Orthorhombic Li2AgTaSe2S2 from first principles

Li2AgTaSe2S2 was built from Li2AgTaS4 (Cmm2; itself a constructed crystal) by replacing 50% of the S by Se in an ordered pattern.

How was it computed?
We optimised the atoms and lattice with plane-wave PBEsol in VASP, keeping the symmetry. For comparison we relaxed it with the hybrid HSE06 (VASP), the machine-learned potential MACE-MPA-0 and r2SCAN (GPAW).

Computing times, on virtual CPUs of a shared Intel Xeon server
Method | k-points | One run
PBEsol (VASP) | 4×4×4 | not given
r2SCAN (GPAW) | 4×4×4 | 98 s on 4 CPUs
DD-r2SCANH (VASP) | 2×2×2 | not given
HSE06 (VASP) | 3×3×3 | not given
MACE-MPA-0 | n/a | under 1 s on 1 CPU
One run is the wall time to compute the 8-atom cell from scratch, at fixed geometry with those k-points, plus any analysis of its bands, orbitals and charges, which differs between methods. One run of DD-r2SCANH (VASP) leaves out the run for its permittivity. Semilocal runs correct the energies, forces and stresses of HSE06 (VASP) for a coarse k-mesh, and a single run's time leaves them out.

The formation energy's elemental references include the S8 molecule. The HSE06 k-mesh is coarse, which can put its gap about 0.05 eV off.

What does the calculation predict?
Property | PBEsol | HSE06 | MACE-MPA-0 | r2SCAN
Band gap (eV) | 2.11 | 3.12 | n/a | 2.43
Formation energy (eV/atom) | −0.861 | −1.024 | −0.920 | −1.038
Volume per atom (Å³) | 27.87 | 29.49 | 30.44 | 29.09
Mean static permittivity | 4.6 | n/a | n/a | n/a
Bulk modulus (GPa) | 14 | n/a | 16 | 14
Harmonic-mean electron mass (m_e) | 0.936 | 0.971 | n/a | 1.018
Mean electronic permittivity | 3.89 | n/a | n/a | n/a

In PBEsol the gap is indirect; the valence edge is mainly Se p, S p and Ag d; the conduction edge is mainly Ta d. The hybrid DD-r2SCANH in the program VASP disagrees on the band gap, giving 3.91 eV.

What is known of its stability?
At 0 K, PBEsol finds no imaginary vibration at the zone centre.

Where are the atoms?
The crystal is orthorhombic (Cmm2). Its primitive cell in POSCAR format:
Li2AgTaSe2S2
1.0
4.2329 -4.4735 0
4.2329 4.4735 0
0 0 5.888
Li Se S Ag Ta
2 2 2 1 1
Direct
0 0.5 0.9883
0.5 0 0.9883
0.2407 0.2407 0.22
0.7593 0.7593 0.22
0.7874 0.2126 0.7833
0.2126 0.7874 0.7833
0 0 0.4999
0 0 0.9983